Relaxed structures from a DFT study of CF2 adsorbed on fluorinated wurtzite ZnO(10-10), with 11.9 F per nm²

They can include metastable forms and reference structures, such as a clean host or a free molecule. Learned potentials proposed many of the starting structures, and made any amorphous part.

A slab (CF34O48Zn64), relaxed in r2SCAN+rVV10 with the first 72 atoms held:
147
Lattice="12.9027 0 0 0 10.3924 0 0 0 30" pbc="T T F"
F 0.228 5.084 5
F 6.679 5.086 5.002
F 0.231 10.291 5
F 6.679 10.28 5.001
F 3.348 4.795 5.56
F 9.8 4.792 5.567
F 3.35 9.99 5.565
F 9.803 9.985 5.575
Zn 5.143 0.086 6.165
Zn 11.598 0.092 6.163
Zn 5.142 5.278 6.165
Zn 11.596 5.282 6.166
Zn 1.609 5.006 6.352
Zn 8.059 5.004 6.354
Zn 1.609 10.204 6.354
Zn 8.057 10.197 6.355
O 4.894 1.881 6.752
O 11.345 1.885 6.753
O 4.891 7.072 6.755
O 11.343 7.074 6.755
F 1.657 1.815 6.924
F 8.106 1.809 6.923
F 1.655 7.01 6.924
F 8.105 7.008 6.924
Zn 6.365 2.623 7.646
Zn 12.816 2.628 7.646
O 0.067 4.546 7.565
O 6.515 4.541 7.564
Zn 6.362 7.818 7.645
Zn 12.815 7.821 7.645
O 0.065 9.74 7.562
O 6.511 9.736 7.564
Zn 3.394 2.386 7.68
Zn 9.843 2.387 7.68
Zn 3.392 7.582 7.68
Zn 9.842 7.583 7.68
F 2.96 4.326 7.984
F 9.396 4.321 7.989
F 2.952 9.521 7.987
F 9.393 9.515 7.994
Zn 0.012 5.168 9.414
Zn 6.463 5.165 9.413
Zn 0.011 10.362 9.412
Zn 6.462 10.361 9.413
O 0.015 1.943 9.505
O 6.466 1.941 9.506
O 0.015 7.141 9.506
O 6.466 7.138 9.506
O 3.229 1.921 9.574
O 9.68 1.92 9.573
O 3.228 7.118 9.574
O 9.68 7.115 9.574
Zn 3.212 5.186 9.766
Zn 9.664 5.185 9.766
Zn 3.213 10.382 9.767
Zn 9.664 10.382 9.767
Zn 1.595 2.583 10.441
Zn 4.875 2.57 10.447
Zn 8.046 2.583 10.441
Zn 11.327 2.569 10.447
Zn 1.595 7.781 10.441
Zn 4.876 7.765 10.447
Zn 8.047 7.78 10.441
Zn 11.326 7.766 10.447
O 1.552 4.545 10.519
O 4.884 4.542 10.481
O 8.002 4.544 10.52
O 11.336 4.541 10.481
O 1.551 9.742 10.519
O 4.884 9.737 10.481
O 8.002 9.741 10.52
O 11.336 9.738 10.481
Zn 11.338 0.017 12.335
O 1.53 1.939 12.3
O 4.876 1.936 12.342
O 8.028 2.002 12.332
Zn 4.909 5.19 12.331
O 8.01 7.121 12.302
O 11.387 7.143 12.332
O 1.577 7.164 12.307
O 4.903 7.156 12.332
Zn 8.004 0.036 12.359
O 11.294 1.985 12.361
Zn 1.587 5.206 12.355
Zn 8.055 5.155 12.409
Zn 11.334 5.163 12.363
Zn 4.878 10.35 12.354
Zn 1.552 10.37 12.378
Zn 3.197 2.583 13.036
Zn 9.685 7.776 12.976
Zn 3.236 7.782 13.079
O 9.678 9.722 13.136
Zn 9.654 2.669 13.168
O 3.242 4.521 13.188
O 3.205 9.723 13.227
O 0.024 4.472 13.254
O 6.446 4.549 13.311
O 6.458 9.721 13.295
Zn 0 2.51 13.427
Zn 6.45 2.587 13.417
O 9.725 4.615 13.376
Zn 6.484 7.75 13.428
Zn 0.03 7.822 13.408
O 12.876 9.803 13.388
F 2.805 1.716 14.805
F 9.415 1.605 14.866
F 3.211 6.909 14.865
F 9.518 7.275 14.863
Zn 0.114 5.222 15.01
Zn 9.695 10.023 15.03
Zn 6.286 0.017 15.137
Zn 3.499 4.927 15.072
Zn 3.301 10.185 15.132
O 6.5 1.911 15.235
Zn 6.368 5.207 15.195
O 0.314 7.119 15.165
Zn 12.811 0.049 15.259
O 12.864 1.984 15.333
Zn 9.763 5.252 15.323
O 6.487 7.12 15.272
F 8.084 4.213 15.591
F 1.748 4.334 15.789
F 7.999 9.57 15.836
O 11.266 9.491 15.944
F 1.591 9.618 15.984
O 4.815 9.7 16.032
O 4.924 4.415 16.098
O 11.483 4.925 16.143
Zn 8.091 2.375 16.412
Zn 1.631 2.413 16.486
Zn 1.719 7.482 16.456
Zn 8.007 7.586 16.553
Zn 5.128 7.918 16.623
Zn 5.184 2.618 16.668
Zn 11.674 3.035 16.685
Zn 11.765 6.797 16.87
F 9.133 6.139 17.04
C 11.179 8.703 17.078
F 3.38 2.098 17.221
F 9.876 2.559 17.166
F 3.392 7.478 17.339
F 9.834 8.846 17.52
F 0.599 6.57 17.748
F 6.75 2.4 17.797
F 0.292 2.759 17.83
F 6.628 7.907 17.844
F 11.909 9.338 18.046

A slab (CF34O48Zn64), relaxed in r2SCAN+rVV10 with the first 72 atoms held:
147
Lattice="12.9027 0 0 0 10.3924 0 0 0 30" pbc="T T F"
F 0.228 5.084 5
F 6.679 5.086 5.002
F 0.231 10.291 5
F 6.679 10.28 5.001
F 3.348 4.795 5.56
F 9.8 4.792 5.567
F 3.35 9.99 5.565
F 9.803 9.985 5.575
Zn 5.143 0.086 6.165
Zn 11.598 0.092 6.163
Zn 5.142 5.278 6.165
Zn 11.596 5.282 6.166
Zn 1.609 5.006 6.352
Zn 8.059 5.004 6.354
Zn 1.609 10.204 6.354
Zn 8.057 10.197 6.355
O 4.894 1.881 6.752
O 11.345 1.885 6.753
O 4.891 7.072 6.755
O 11.343 7.074 6.755
F 1.657 1.815 6.924
F 8.106 1.809 6.923
F 1.655 7.01 6.924
F 8.105 7.008 6.924
Zn 6.365 2.623 7.646
Zn 12.816 2.628 7.646
O 0.067 4.546 7.565
O 6.515 4.541 7.564
Zn 6.362 7.818 7.645
Zn 12.815 7.821 7.645
O 0.065 9.74 7.562
O 6.511 9.736 7.564
Zn 3.394 2.386 7.68
Zn 9.843 2.387 7.68
Zn 3.392 7.582 7.68
Zn 9.842 7.583 7.68
F 2.96 4.326 7.984
F 9.396 4.321 7.989
F 2.952 9.521 7.987
F 9.393 9.515 7.994
Zn 0.012 5.168 9.414
Zn 6.463 5.165 9.413
Zn 0.011 10.362 9.412
Zn 6.462 10.361 9.413
O 0.015 1.943 9.505
O 6.466 1.941 9.506
O 0.015 7.141 9.506
O 6.466 7.138 9.506
O 3.229 1.921 9.574
O 9.68 1.92 9.573
O 3.228 7.118 9.574
O 9.68 7.115 9.574
Zn 3.212 5.186 9.766
Zn 9.664 5.185 9.766
Zn 3.213 10.382 9.767
Zn 9.664 10.382 9.767
Zn 1.595 2.583 10.441
Zn 4.875 2.57 10.447
Zn 8.046 2.583 10.441
Zn 11.327 2.569 10.447
Zn 1.595 7.781 10.441
Zn 4.876 7.765 10.447
Zn 8.047 7.78 10.441
Zn 11.326 7.766 10.447
O 1.552 4.545 10.519
O 4.884 4.542 10.481
O 8.002 4.544 10.52
O 11.336 4.541 10.481
O 1.551 9.742 10.519
O 4.884 9.737 10.481
O 8.002 9.741 10.52
O 11.336 9.738 10.481
O 1.564 1.959 12.31
O 4.906 1.954 12.327
O 8.016 1.963 12.313
Zn 4.904 5.178 12.342
Zn 11.352 5.175 12.35
O 1.529 7.16 12.31
O 4.891 7.151 12.341
O 8.002 7.157 12.31
O 11.343 7.15 12.347
Zn 4.902 10.374 12.343
Zn 8.015 -0.001 12.373
O 11.363 1.951 12.353
Zn 1.548 5.198 12.374
Zn 8.024 5.193 12.375
Zn 1.552 10.387 12.381
Zn 11.362 10.363 12.356
Zn 3.231 2.615 13.018
Zn 3.205 7.795 13.02
Zn 9.684 2.587 13.067
Zn 9.668 7.798 13.057
O 9.686 4.53 13.212
O 3.224 4.551 13.198
O 3.232 9.73 13.192
O 9.679 9.737 13.201
O 0 4.536 13.343
O 6.458 4.55 13.328
O 6.455 9.748 13.335
Zn 0.031 2.563 13.445
Zn 6.471 2.581 13.406
Zn 0.005 7.784 13.449
Zn 6.467 7.779 13.419
O 0.006 9.756 13.368
F 3.146 1.742 14.805
F 9.415 6.921 14.831
F 2.945 6.973 14.816
F 9.451 1.762 14.865
Zn 3.383 5.045 15.082
Zn 9.815 4.969 15.109
Zn 3.404 10.132 15.087
Zn 9.825 10.203 15.096
Zn 6.347 0.024 15.196
O 6.487 1.947 15.249
Zn 6.337 5.247 15.177
Zn 12.787 5.184 15.204
Zn 12.809 0.076 15.253
O 0.212 1.966 15.295
O 0.049 7.102 15.279
O 6.514 7.158 15.266
F 1.671 4.441 15.903
F 8.076 4.447 15.886
F 1.671 9.579 15.857
F 8.104 9.611 15.88
O 4.85 4.503 16.04
O 11.312 9.649 16.014
O 11.294 4.426 16.065
O 4.876 9.665 16.078
Zn 1.751 2.412 16.313
Zn 7.942 2.443 16.476
Zn 1.595 7.602 16.477
Zn 8.06 7.611 16.47
Zn 5.096 2.705 16.613
Zn 11.581 7.883 16.649
Zn 5.135 7.878 16.675
Zn 11.435 2.795 16.954
F 3.366 2.154 17.264
F 3.34 7.363 17.252
F 9.794 7.381 17.261
F 9.576 2.286 17.362
F 6.566 2.538 17.837
F 0.211 7.709 17.825
F 6.68 7.693 17.826
F 0.151 0.681 18.016
C 12.611 1.941 18.3
F 0.948 2.698 18.284
F 12.254 1.939 19.574

A slab (CF34O48Zn64), relaxed in r2SCAN+rVV10 with the first 72 atoms held:
147
Lattice="12.9027 0 0 0 10.3924 0 0 0 30" pbc="T T F"
F 0.228 5.084 5
F 6.679 5.086 5.002
F 0.231 10.291 5
F 6.679 10.28 5.001
F 3.348 4.795 5.56
F 9.8 4.792 5.567
F 3.35 9.99 5.565
F 9.803 9.985 5.575
Zn 5.143 0.086 6.165
Zn 11.598 0.092 6.163
Zn 5.142 5.278 6.165
Zn 11.596 5.282 6.166
Zn 1.609 5.006 6.352
Zn 8.059 5.004 6.354
Zn 1.609 10.204 6.354
Zn 8.057 10.197 6.355
O 4.894 1.881 6.752
O 11.345 1.885 6.753
O 4.891 7.072 6.755
O 11.343 7.074 6.755
F 1.657 1.815 6.924
F 8.106 1.809 6.923
F 1.655 7.01 6.924
F 8.105 7.008 6.924
Zn 6.365 2.623 7.646
Zn 12.816 2.628 7.646
O 0.067 4.546 7.565
O 6.515 4.541 7.564
Zn 6.362 7.818 7.645
Zn 12.815 7.821 7.645
O 0.065 9.74 7.562
O 6.511 9.736 7.564
Zn 3.394 2.386 7.68
Zn 9.843 2.387 7.68
Zn 3.392 7.582 7.68
Zn 9.842 7.583 7.68
F 2.96 4.326 7.984
F 9.396 4.321 7.989
F 2.952 9.521 7.987
F 9.393 9.515 7.994
Zn 0.012 5.168 9.414
Zn 6.463 5.165 9.413
Zn 0.011 10.362 9.412
Zn 6.462 10.361 9.413
O 0.015 1.943 9.505
O 6.466 1.941 9.506
O 0.015 7.141 9.506
O 6.466 7.138 9.506
O 3.229 1.921 9.574
O 9.68 1.92 9.573
O 3.228 7.118 9.574
O 9.68 7.115 9.574
Zn 3.212 5.186 9.766
Zn 9.664 5.185 9.766
Zn 3.213 10.382 9.767
Zn 9.664 10.382 9.767
Zn 1.595 2.583 10.441
Zn 4.875 2.57 10.447
Zn 8.046 2.583 10.441
Zn 11.327 2.569 10.447
Zn 1.595 7.781 10.441
Zn 4.876 7.765 10.447
Zn 8.047 7.78 10.441
Zn 11.326 7.766 10.447
O 1.552 4.545 10.519
O 4.884 4.542 10.481
O 8.002 4.544 10.52
O 11.336 4.541 10.481
O 1.551 9.742 10.519
O 4.884 9.737 10.481
O 8.002 9.741 10.52
O 11.336 9.738 10.481
O 8.082 1.916 12.242
O 1.566 1.968 12.296
O 4.916 1.958 12.335
O 11.361 1.957 12.317
Zn 4.897 5.181 12.331
O 7.965 7.14 12.321
O 1.568 7.181 12.326
Zn 4.923 10.378 12.349
Zn 1.559 0.009 12.376
Zn 11.338 5.144 12.356
Zn 1.549 5.209 12.367
Zn 8.03 5.17 12.368
O 11.321 7.132 12.351
O 4.861 7.157 12.358
Zn 8.004 10.363 12.397
Zn 11.339 10.384 12.351
Zn 9.671 2.518 13.141
Zn 3.241 2.585 13.065
Zn 9.644 7.795 13.057
Zn 3.208 7.88 13.08
O 3.234 4.539 13.208
O 9.667 4.488 13.216
O 9.677 9.729 13.228
O 6.443 4.442 13.288
O 0.011 4.542 13.343
O 0.003 9.758 13.333
O 3.263 9.824 13.302
Zn 6.543 2.453 13.417
Zn 0.01 2.553 13.433
Zn 12.898 7.79 13.421
O 6.433 9.723 13.395
Zn 6.437 7.76 13.459
F 2.46 1.966 14.824
F 9.288 6.88 14.799
O 7.495 1.656 14.909
F 10.142 1.794 14.923
F 2.99 7.026 14.867
Zn 3.292 5.046 15.046
Zn 6.426 5.155 15.049
Zn 3.284 0.194 15.088
F 4.83 1.694 15.135
Zn 9.841 4.984 15.088
Zn 9.812 10.2 15.13
Zn 12.754 0.046 15.206
Zn 6.549 0.058 15.245
Zn 12.755 5.248 15.185
O 12.831 1.968 15.291
O 6.409 7.084 15.302
O 0.08 7.151 15.257
F 1.644 9.63 15.814
F 8.083 4.458 15.92
F 8.223 9.347 15.933
F 1.632 4.535 15.954
O 11.291 4.535 16.103
O 4.826 4.774 16.132
O 11.307 9.624 16.064
Zn 1.642 7.654 16.444
Zn 8.078 2.45 16.498
Zn 1.334 2.553 16.542
Zn 8.049 7.41 16.493
Zn 11.397 2.674 16.574
Zn 4.781 2.929 16.728
Zn 11.601 7.856 16.669
O 4.143 9.849 16.707
C 5.362 9.786 16.671
Zn 5.132 6.665 16.89
F 9.834 7.256 17.242
F 3.342 7.137 17.336
F 9.678 2.292 17.445
F 3.071 2.395 17.366
F 6.429 2.505 17.549
F 6.806 6.649 17.825
F 0.283 7.751 17.806
F 5.891 9.171 17.755
F 12.872 2.58 17.876
